Relaxed structures from a DFT study of a free-standing (110) film of 10 cation layers cut from rock salt (Fm-3m) MgO; bare

They can include metastable forms, forms that only their symmetry keeps from distorting, and reference structures, such as a clean host or a free molecule. Many lattices were held, and may come from another functional. Learned potentials proposed many of the starting structures, and made any amorphous part.

A film (10 Mg and 10 O atoms), relaxed in r2SCAN+rVV10:
20
Lattice="2.9606 0 0 0 4.1869 0 0 0 27.2" pbc="T T F"
O 1.48 0.001 6.975
Mg 1.48 2.094 7.06
Mg 0 0.001 8.343
O 0 2.094 8.4
O 1.48 0.001 9.901
Mg 1.48 2.094 9.921
Mg 2.96 0.001 11.366
O 0 2.094 11.377
O 1.48 0.001 12.859
Mg 1.48 2.094 12.865
Mg 2.96 0.001 14.335
O 2.96 2.094 14.341
O 1.479 0.001 15.823
Mg 1.48 2.094 15.834
Mg 2.96 0 17.279
O 2.96 2.094 17.299
O 1.479 0.001 18.8
Mg 1.479 2.094 18.857
Mg 2.96 0 20.14
O 2.96 2.094 20.225
